Relaxed structures from a DFT study of interstitial La at the 90° Shockley partial in Si (Fd-3m)

They can include metastable forms and reference structures, such as a clean host or a free molecule. Learned potentials proposed many of the starting structures, and made any amorphous part.

The defect in the dipole's cell (LaSi576, charge +1), relaxed in r2SCAN:
577
Lattice="18.8602 -18.9094 0.0129 21.0645 18.9094 -0.0214 0 0 15.3992" pbc="T T T"
Si 19.663 -16.151 0.013
Si 21.846 -15.346 0.017
Si 21.747 -12.99 0.012
Si 17.304 -12.199 0.013
Si 23.93 -12.16 0.012
Si 10.549 -9.867 0.008
Si 17.264 -9.836 0.01
Si 23.9 -9.819 0.009
Si 19.489 -9.053 0.01
Si 19.512 -6.693 0.011
Si 26.122 -6.7 0.003
Si 8.26 -5.889 0.007
Si 15.066 -5.899 0.003
Si 21.738 -5.905 0.009
Si 28.336 -5.936 0.027
Si 28.372 -3.594 0.026
Si 15.16 -3.533 0.004
Si 21.833 -3.547 0.008
Si 3.693 -2.761 0.02
Si 17.431 -2.759 0.005
Si 24.063 -2.756 -0.001
Si 17.72 -0.408 0.012
Si 1.119 0.398 0.029
Si 20.244 2.745 0.005
Si 7.345 2.79 0.001
Si 13.74 2.895 0.019
Si 22.492 3.541 0.002
Si 15.947 3.607 0.01
Si 36.252 3.557 -0.009
Si 16.011 5.942 0.014
Si 22.609 5.899 0.001
Si 18.222 6.709 0.006
Si 24.852 6.677 0
Si 24.889 9.043 -0.001
Si 11.642 9.069 -0.002
Si 18.248 9.054 0.011
Si 13.844 9.84 0.037
Si 20.457 9.842 0
Si 27.125 9.824 0.008
Si 20.43 12.196 -0.002
Si 27.104 12.2 0
Si 16.019 12.942 -0.003
Si 22.637 12.989 -0.004
Si 22.552 15.347 -0.006
Si 18.113 16.125 -0.005
Si 3.375 -0.401 0.082
Si 7.636 0.426 0.07
Si 13.819 12.178 0.077
Si 30.579 -2.836 0.156
Si 13.341 0.613 0.264
Si 31.096 -0.563 0.512
Si 11.131 0.617 1.257
Si 33.433 -0.591 1.643
Si 11.717 -3.43 1.805
Si 29.554 0.435 1.847
Si 30.202 2.757 1.841
Si 10.577 2.869 1.762
Si 16.359 -16.148 1.921
Si 18.555 -15.342 1.938
Si 18.434 -12.987 1.934
Si 25.03 -12.956 1.923
Si 13.904 -12.261 1.927
Si 20.639 -12.198 1.935
Si 13.891 -9.867 1.924
Si 20.597 -9.844 1.932
Si 27.189 -9.812 1.91
Si 9.429 -9.052 1.936
Si 16.132 -9.067 1.936
Si 29.406 -9.083 1.933
Si 22.804 -9.047 1.935
Si 29.398 -6.76 1.944
Si 16.16 -6.69 1.94
Si 22.822 -6.7 1.934
Si 9.434 -6.645 1.927
Si 18.406 -5.911 1.937
Si 25.035 -5.922 1.928
Si 11.684 -5.83 1.867
Si 25.106 -3.576 1.929
Si 4.842 -3.539 1.949
Si 18.505 -3.547 1.941
Si 33.745 -2.893 1.937
Si 20.753 -2.756 1.932
Si 14.051 -2.705 1.908
Si 27.443 -0.481 1.855
Si 21.013 -0.403 1.915
Si 23.277 0.386 1.863
Si 37.757 0.405 1.898
Si 23.598 2.733 1.915
Si 4.088 2.76 1.933
Si 16.957 2.754 1.938
Si 32.742 3.384 1.87
Si 19.182 3.544 1.934
Si 25.891 3.489 1.903
Si 6.236 3.61 1.905
Si 12.71 3.732 1.923
Si 32.72 5.799 1.908
Si 19.292 5.898 1.931
Si 25.977 5.863 1.913
Si 12.733 6.039 1.934
Si 28.243 6.614 1.941
Si 14.946 6.744 1.938
Si 21.516 6.693 1.927
Si 8.346 6.774 1.864
Si 28.265 9.018 1.932
Si 21.555 9.052 1.927
Si 17.151 9.848 1.933
Si 23.779 9.841 1.924
Si 17.12 12.192 1.932
Si 23.76 12.206 1.924
Si 19.317 12.976 1.923
Si 25.982 13.004 1.925
Si 19.233 15.324 1.91
Si 21.414 16.137 1.916
Si 21.12 18.498 1.92
Si 31.582 -5.964 2.037
Si 27.324 -2.828 1.953
Si 7.064 -2.709 1.956
Si 14.52 -0.376 2.009
Si 4.498 0.414 2.002
Si 16.735 0.4 1.961
Si 14.951 9.073 1.952
Si 31.547 -3.623 2.116
Si 6.806 -0.341 2.108
Si 11.231 -0.345 3.461
La 31.703 0.909 3.544
Si 9.471 3.687 3.696
Si 26.092 -9.063 3.842
Si 12.773 -9.043 3.843
Si 12.788 -6.641 3.822
Si 10.658 -2.653 3.753
Si 36.741 -0.459 3.818
Si 24.255 -0.415 3.821
Si 34.515 0.312 3.777
Si 1.124 0.403 3.849
Si 26.47 0.355 3.802
Si 34.112 2.721 3.82
Si 13.681 2.782 3.828
Si 22.508 3.536 3.842
Si 36.303 3.559 3.83
Si 22.621 5.899 3.845
Si 9.452 6.012 3.766
Si 31.603 6.615 3.844
Si 24.868 6.678 3.838
Si 24.908 9.054 3.842
Si 27.148 9.852 3.847
Si 27.148 12.245 3.843
Si 22.625 12.98 3.846
Si 22.531 15.336 3.843
Si 18.144 16.1 3.848
Si 19.665 -16.148 3.869
Si 21.848 -15.341 3.87
Si 15.082 -12.992 3.852
Si 21.742 -12.991 3.862
Si 17.307 -12.207 3.859
Si 23.933 -12.191 3.858
Si 10.545 -9.884 3.856
Si 17.266 -9.845 3.857
Si 23.892 -9.848 3.857
Si 19.49 -9.06 3.858
Si 19.514 -6.702 3.857
Si 26.09 -6.735 3.855
Si 28.305 -6.02 3.865
Si 15.048 -5.876 3.863
Si 21.737 -5.909 3.858
Si 8.323 -5.811 3.86
Si 28.315 -3.707 3.883
Si 21.831 -3.555 3.853
Si 34.829 -3.604 3.884
Si 15.118 -3.498 3.87
Si 8.314 -3.395 3.853
Si 3.665 -2.77 3.864
Si 24.056 -2.77 3.854
Si 17.409 -2.747 3.867
Si 3.353 -0.408 3.869
Si 17.704 -0.397 3.923
Si 13.425 0.424 3.901
Si 19.97 0.393 3.875
Si 20.258 2.744 3.855
Si 26.944 2.68 3.871
Si 7.3 2.893 3.857
Si 15.895 3.555 3.858
Si 29.357 5.788 3.897
Si 15.988 5.908 3.861
Si 18.204 6.687 3.853
Si 11.643 6.779 3.854
Si 18.236 9.037 3.852
Si 11.638 9.1 3.863
Si 13.853 9.832 3.88
Si 20.445 9.832 3.852
Si 13.836 12.159 3.916
Si 20.419 12.187 3.85
Si 16.021 12.96 3.866
Si 29.279 3.371 3.963
Si 30.44 -2.806 4.079
Si 7.713 0.604 4.122
Si 29.703 -0.644 4.813
Si 9.913 0.608 5.125
Si 27.534 -0.635 5.623
Si 10.447 2.853 5.628
Si 11.706 -3.441 5.737
Si 8.36 6.752 5.716
Si 16.336 -16.159 5.799
Si 18.538 -15.355 5.797
Si 18.423 -12.998 5.79
Si 25.028 -12.942 5.797
Si 13.942 -12.221 5.78
Si 20.63 -12.209 5.789
Si 20.586 -9.856 5.786
Si 13.911 -9.842 5.766
Si 27.195 -9.824 5.763
Si 9.427 -9.06 5.782
Si 16.147 -9.056 5.78
Si 22.792 -9.067 5.782
Si 29.4 -9.058 5.798
Si 9.433 -6.656 5.781
Si 16.173 -6.688 5.777
Si 22.802 -6.724 5.785
Si 29.396 -6.735 5.809
Si 25.01 -5.961 5.783
Si 18.417 -5.911 5.781
Si 11.678 -5.84 5.76
Si 4.826 -3.557 5.779
Si 18.518 -3.552 5.78
Si 25.05 -3.633 5.791
Si 27.252 -2.928 5.798
Si 20.766 -2.758 5.782
Si 33.718 -2.82 5.802
Si 7.033 -2.713 5.768
Si 14.011 -2.699 5.817
Si 33.437 -0.461 5.789
Si 21.038 -0.408 5.791
Si 4.334 0.408 5.82
Si 16.574 0.406 5.846
Si 23.272 0.396 5.772
Si 37.77 0.399 5.751
Si 16.944 2.748 5.785
Si 23.576 2.744 5.779
Si 4.091 2.772 5.782
Si 19.178 3.538 5.776
Si 25.847 3.521 5.777
Si 32.875 3.469 5.785
Si 6.245 3.632 5.801
Si 12.657 3.587 5.754
Si 12.701 5.933 5.763
Si 19.289 5.896 5.776
Si 25.962 5.885 5.773
Si 32.783 5.856 5.759
Si 28.223 6.645 5.79
Si 14.912 6.702 5.784
Si 21.517 6.684 5.771
Si 14.933 9.043 5.8
Si 21.554 9.044 5.773
Si 28.257 9.035 5.774
Si 17.143 9.816 5.777
Si 23.779 9.829 5.769
Si 17.124 12.158 5.776
Si 23.754 12.193 5.767
Si 19.315 12.972 5.778
Si 25.975 12.988 5.765
Si 19.239 15.325 5.783
Si 21.422 16.139 5.773
Si 21.157 18.506 5.764
Si 31.601 -5.993 5.857
Si 31.577 -3.668 5.915
Si 6.538 -0.377 5.88
Si 14.254 -0.337 5.947
Si 30.619 2.645 5.949
Si 31.122 0.268 6.403
Si 9.817 -0.376 7.307
Si 10.408 -2.685 7.594
Si 26.684 0.337 7.606
Si 9.467 3.677 7.587
Si 9.443 6 7.642
Si 19.666 -16.15 7.723
Si 21.849 -15.346 7.721
Si 15.077 -13.002 7.712
Si 21.748 -12.989 7.714
Si 17.299 -12.205 7.714
Si 23.931 -12.159 7.713
Si 10.549 -9.878 7.706
Si 17.261 -9.841 7.711
Si 23.901 -9.818 7.71
Si 12.783 -9.061 7.693
Si 19.486 -9.056 7.711
Si 26.109 -9.036 7.689
Si 12.81 -6.674 7.671
Si 19.511 -6.696 7.712
Si 26.127 -6.697 7.706
Si 8.259 -5.89 7.704
Si 15.065 -5.901 7.704
Si 21.737 -5.907 7.711
Si 28.342 -5.928 7.733
Si 28.389 -3.582 7.746
Si 34.824 -3.649 7.705
Si 8.188 -3.515 7.696
Si 15.159 -3.534 7.703
Si 21.831 -3.549 7.714
Si 3.692 -2.76 7.718
Si 17.431 -2.759 7.705
Si 24.062 -2.761 7.712
Si 17.722 -0.409 7.713
Si 24.387 -0.414 7.662
Si 36.749 -0.426 7.675
Si 1.128 0.4 7.742
Si 19.959 0.395 7.696
Si 34.536 0.354 7.664
Si 20.244 2.745 7.706
Si 26.986 2.689 7.669
Si 34.032 2.685 7.724
Si 7.345 2.789 7.701
Si 13.738 2.895 7.715
Si 22.493 3.54 7.704
Si 36.24 3.543 7.704
Si 15.944 3.608 7.705
Si 29.354 5.83 7.71
Si 16.009 5.944 7.709
Si 22.609 5.898 7.701
Si 31.609 6.624 7.689
Si 11.646 6.743 7.684
Si 18.22 6.711 7.701
Si 24.854 6.674 7.701
Si 24.89 9.04 7.699
Si 11.642 9.065 7.694
Si 18.246 9.056 7.705
Si 13.848 9.826 7.73
Si 20.455 9.842 7.698
Si 27.126 9.82 7.702
Si 20.429 12.195 7.702
Si 27.105 12.197 7.694
Si 16.025 12.928 7.697
Si 22.637 12.989 7.694
Si 22.551 15.346 7.697
Si 18.119 16.12 7.699
Si 3.381 -0.399 7.785
Si 7.636 0.426 7.769
Si 29.298 3.436 7.765
Si 13.827 12.158 7.768
Si 30.609 -2.849 7.887
Si 13.339 0.613 7.961
Si 31.209 -0.652 8.546
Si 11.13 0.617 8.955
Si 11.716 -3.428 9.503
Si 33.413 -0.631 9.454
Si 10.577 2.868 9.46
Si 16.345 -16.152 9.639
Si 18.542 -15.345 9.642
Si 18.432 -12.989 9.636
Si 25.029 -12.959 9.623
Si 13.9 -12.26 9.633
Si 20.638 -12.197 9.635
Si 13.893 -9.867 9.625
Si 20.599 -9.842 9.632
Si 27.187 -9.82 9.61
Si 16.132 -9.066 9.637
Si 29.405 -9.097 9.631
Si 9.43 -9.049 9.632
Si 22.806 -9.043 9.635
Si 29.4 -6.778 9.641
Si 16.161 -6.69 9.64
Si 22.829 -6.694 9.634
Si 9.435 -6.643 9.623
Si 18.406 -5.911 9.638
Si 25.045 -5.912 9.63
Si 11.684 -5.828 9.565
Si 25.128 -3.562 9.633
Si 4.841 -3.537 9.646
Si 18.503 -3.547 9.642
Si 20.751 -2.756 9.635
Si 14.05 -2.704 9.606
Si 21.012 -0.403 9.622
Si 27.593 -0.44 9.606
Si 23.276 0.39 9.581
Si 37.749 0.4 9.614
Si 23.598 2.737 9.619
Si 4.09 2.758 9.635
Si 16.952 2.757 9.635
Si 32.734 3.378 9.626
Si 19.176 3.547 9.629
Si 25.892 3.494 9.619
Si 6.237 3.608 9.606
Si 12.709 3.731 9.621
Si 32.724 5.793 9.614
Si 19.287 5.902 9.627
Si 25.977 5.869 9.618
Si 12.733 6.038 9.632
Si 28.239 6.633 9.647
Si 14.947 6.74 9.637
Si 21.512 6.696 9.623
Si 8.345 6.768 9.564
Si 28.263 9.031 9.627
Si 21.552 9.054 9.626
Si 17.154 9.842 9.633
Si 23.776 9.844 9.62
Si 17.124 12.183 9.635
Si 23.758 12.207 9.622
Si 19.316 12.98 9.626
Si 25.98 13.008 9.618
Si 19.227 15.33 9.623
Si 21.411 16.137 9.618
Si 21.113 18.497 9.623
Si 31.595 -6.022 9.735
Si 33.769 -2.929 9.657
Si 27.347 -2.795 9.668
Si 7.064 -2.71 9.654
Si 14.517 -0.375 9.706
Si 4.502 0.413 9.705
Si 16.729 0.402 9.657
Si 30.379 2.641 9.727
Si 14.953 9.067 9.651
Si 31.584 -3.701 9.813
Si 6.809 -0.342 9.808
Si 29.78 0.345 10.063
Si 11.231 -0.343 11.16
Si 34.355 0.349 11.395
Si 9.473 3.684 11.396
Si 26.09 -9.069 11.542
Si 12.775 -9.034 11.541
Si 12.789 -6.635 11.521
Si 10.659 -2.651 11.451
Si 24.276 -0.408 11.527
Si 36.636 -0.42 11.494
Si 1.124 0.402 11.547
Si 26.501 0.363 11.497
Si 20.247 2.748 11.55
Si 34.011 2.705 11.514
Si 13.68 2.783 11.528
Si 22.493 3.544 11.535
Si 36.231 3.536 11.529
Si 22.614 5.905 11.542
Si 9.452 6.009 11.466
Si 31.605 6.636 11.541
Si 24.859 6.689 11.534
Si 24.904 9.063 11.539
Si 27.14 9.873 11.536
Si 27.145 12.259 11.537
Si 22.624 12.981 11.546
Si 22.529 15.337 11.543
Si 18.127 16.136 11.548
Si 19.663 -16.149 11.567
Si 21.846 -15.342 11.569
Si 15.077 -13.009 11.552
Si 21.741 -12.992 11.561
Si 17.298 -12.212 11.557
Si 23.932 -12.194 11.557
Si 10.547 -9.871 11.554
Si 23.891 -9.851 11.556
Si 17.265 -9.848 11.556
Si 19.489 -9.061 11.557
Si 19.516 -6.701 11.556
Si 26.09 -6.742 11.554
Si 28.305 -6.042 11.561
Si 15.049 -5.873 11.562
Si 21.74 -5.907 11.557
Si 8.323 -5.809 11.558
Si 28.326 -3.735 11.573
Si 21.836 -3.552 11.553
Si 34.84 -3.632 11.6
Si 15.117 -3.496 11.568
Si 8.315 -3.394 11.551
Si 3.664 -2.771 11.563
Si 24.062 -2.762 11.551
Si 17.406 -2.745 11.566
Si 3.353 -0.41 11.569
Si 17.693 -0.394 11.62
Si 13.424 0.425 11.6
Si 19.954 0.398 11.569
Si 26.968 2.695 11.574
Si 7.302 2.891 11.557
Si 15.894 3.556 11.558
Si 29.349 5.833 11.598
Si 15.987 5.909 11.563
Si 18.203 6.687 11.554
Si 11.643 6.773 11.554
Si 18.236 9.036 11.555
Si 11.639 9.092 11.563
Si 13.857 9.814 11.586
Si 20.444 9.834 11.552
Si 13.846 12.135 11.623
Si 20.418 12.189 11.552
Si 16.029 12.94 11.574
Si 30.46 -2.87 11.737
Si 29.308 3.436 11.656
Si 7.715 0.602 11.823
Si 29.89 -0.621 12.247
Si 9.914 0.608 12.826
Si 27.675 -0.615 13.255
Si 10.448 2.853 13.329
Si 11.707 -3.438 13.437
Si 33.466 -0.432 13.378
Si 37.745 0.397 13.414
Si 8.36 6.75 13.415
Si 21.14 18.506 13.45
Si 16.323 -16.157 13.478
Si 18.527 -15.355 13.489
Si 18.423 -12.997 13.486
Si 25.028 -12.944 13.496
Si 13.95 -12.202 13.473
Si 20.63 -12.207 13.487
Si 20.589 -9.852 13.485
Si 13.918 -9.829 13.464
Si 27.195 -9.827 13.462
Si 22.796 -9.06 13.48
Si 29.401 -9.065 13.498
Si 9.426 -9.05 13.48
Si 16.152 -9.048 13.478
Si 16.176 -6.682 13.476
Si 22.811 -6.715 13.483
Si 29.397 -6.744 13.507
Si 9.434 -6.649 13.481
Si 18.419 -5.908 13.479
Si 25.021 -5.945 13.478
Si 11.679 -5.835 13.459
Si 4.827 -3.556 13.479
Si 25.074 -3.61 13.481
Si 18.518 -3.549 13.478
Si 27.284 -2.899 13.471
Si 20.765 -2.755 13.477
Si 33.709 -2.799 13.486
Si 7.034 -2.714 13.468
Si 14.01 -2.697 13.518
Si 21.023 -0.404 13.479
Si 4.334 0.406 13.519
Si 16.57 0.408 13.547
Si 23.248 0.405 13.45
Si 16.942 2.75 13.486
Si 30.648 2.694 13.537
Si 4.091 2.77 13.48
Si 23.561 2.752 13.465
Si 19.176 3.539 13.476
Si 25.827 3.534 13.455
Si 32.871 3.524 13.459
Si 6.245 3.63 13.5
Si 12.658 3.587 13.457
Si 12.702 5.932 13.466
Si 19.288 5.897 13.478
Si 25.954 5.9 13.466
Si 32.794 5.891 13.457
Si 14.912 6.7 13.491
Si 21.515 6.686 13.471
Si 28.199 6.705 13.466
Si 14.934 9.041 13.511
Si 21.554 9.045 13.473
Si 28.245 9.075 13.464
Si 17.145 9.812 13.484
Si 23.778 9.832 13.469
Si 17.126 12.152 13.485
Si 23.754 12.196 13.467
Si 19.312 12.98 13.477
Si 25.975 12.989 13.467
Si 19.231 15.337 13.473
Si 21.418 16.141 13.472
Si 31.601 -5.998 13.552
Si 31.577 -3.675 13.609
Si 6.539 -0.378 13.58
Si 14.252 -0.335 13.647
Si 31.303 0.398 13.773
Si 9.818 -0.375 15.009
Si 26.67 0.332 15.22
Si 10.409 -2.685 15.295
Si 24.371 -0.408 15.318
Si 34.558 0.386 15.266
Si 26.962 2.695 15.334
Si 29.239 3.516 15.287
Si 9.467 3.678 15.288
Si 9.443 6.002 15.343
Si 15.083 -12.991 15.404
Si 12.785 -9.055 15.39
Si 26.107 -9.038 15.387
Si 12.811 -6.67 15.371
Si 34.811 -3.631 15.391
Si 8.188 -3.515 15.397
Si 36.758 -0.419 15.359
Si 19.955 0.397 15.392
Si 34.046 2.711 15.374
Si 29.335 5.887 15.36
Si 31.605 6.641 15.377
Si 11.646 6.746 15.386
